Relaxed surfaces of YTe (Fm-3m)

Miller indices refer to the conventional cell with roughly a = 6.2 Å. A slab's termination, or an adsorbate's site, needn't be the most stable one. Unless it was free, the lattice is the bulk crystal's, which may come from another functional.

A (100) slab (3 Te and 3 Y atoms), relaxed in r2SCAN with the first 2 atoms held:
6
Lattice="4.3591 0 0 0 4.3591 0 0 0 21.4647" pbc="T T F"
Te 0 0 10.732
Y 2.18 2.18 10.732
Te 2.18 2.18 7.408
Y 0 0 7.873
Y 0 0 13.591
Te 2.18 2.18 14.057

A (100) slab with H added as an adsorbate (1 H, 6 Te and 6 Y atoms), relaxed in r2SCAN with the first 8 atoms held:
13
Lattice="4.3591 4.3591 0 -4.3591 4.3591 0 0 0 21.4647" pbc="T T F"
Te -2.18 2.18 6.158
Te 2.18 2.18 6.158
Y 0 0 6.623
Y 0 4.359 6.623
Te 0 0 9.482
Y -2.18 2.18 9.482
Y 2.18 2.18 9.482
Te 0 4.359 9.482
Y 0 4.36 12.389
Y 0 8.717 12.598
Te -2.179 2.179 12.675
Te 2.179 2.179 12.675
H 0 0 14.563

A (100) slab with H added as an adsorbate (1 H, 6 Te and 6 Y atoms), relaxed in r2SCAN with the first 8 atoms held:
13
Lattice="4.3591 4.3591 0 -4.3591 4.3591 0 0 0 21.4647" pbc="T T F"
Te -2.18 2.18 6.158
Te 2.18 2.18 6.158
Y 0 0 6.623
Y 0 4.359 6.623
Te 0 0 9.482
Y -2.18 2.18 9.482
Y 2.18 2.18 9.482
Te 0 4.359 9.482
Y 0 0.461 12.458
Y 0 3.898 12.458
Te -1.789 6.539 12.566
Te 1.789 6.539 12.566
H 0 2.18 13.701

A (100) slab with Cl added as an adsorbate (1 Cl, 6 Te and 6 Y atoms), relaxed in r2SCAN with the first 8 atoms held:
13
Lattice="4.3591 4.3591 0 -4.3591 4.3591 0 0 0 21.4647" pbc="T T F"
Te -2.18 2.18 6.158
Te 2.18 2.18 6.158
Y 0 0 6.623
Y 0 4.359 6.623
Te 0 0 9.482
Y -2.18 2.18 9.482
Y 2.18 2.18 9.482
Te 0 4.359 9.482
Y 0 4.36 12.388
Te -2.179 2.18 12.627
Te 2.179 2.18 12.627
Y 0 -0.001 12.717
Cl 0 0 15.163

A (100) slab with Cl added as an adsorbate (1 Cl, 6 Te and 6 Y atoms), relaxed in r2SCAN with the first 8 atoms held:
13
Lattice="4.3591 4.3591 0 -4.3591 4.3591 0 0 0 21.4647" pbc="T T F"
Te -2.18 2.18 6.158
Te 2.18 2.18 6.158
Y 0 0 6.623
Y 0 4.359 6.623
Te 0 0 9.482
Y -2.18 2.18 9.482
Y 2.18 2.18 9.482
Te 0 4.359 9.482
Te 2.18 2.552 12.514
Te 2.18 6.189 12.518
Y -3.94 4.371 12.573
Y -0.419 4.371 12.573
Cl -2.18 4.373 14.729

A (100) slab (6 Te and 6 Y atoms), relaxed in r2SCAN with the first 8 atoms held:
12
Lattice="4.3591 4.3591 0 -4.3591 4.3591 0 0 0 21.4647" pbc="T T F"
Te -2.18 2.18 6.158
Te 2.18 2.18 6.158
Y 0 0 6.623
Y 0 4.359 6.623
Te 0 0 9.482
Y -2.18 2.18 9.482
Y 2.18 2.18 9.482
Te 0 4.359 9.482
Y 0 -0.001 12.347
Y 0 4.36 12.349
Te -2.179 2.18 12.775
Te 2.179 2.18 12.775
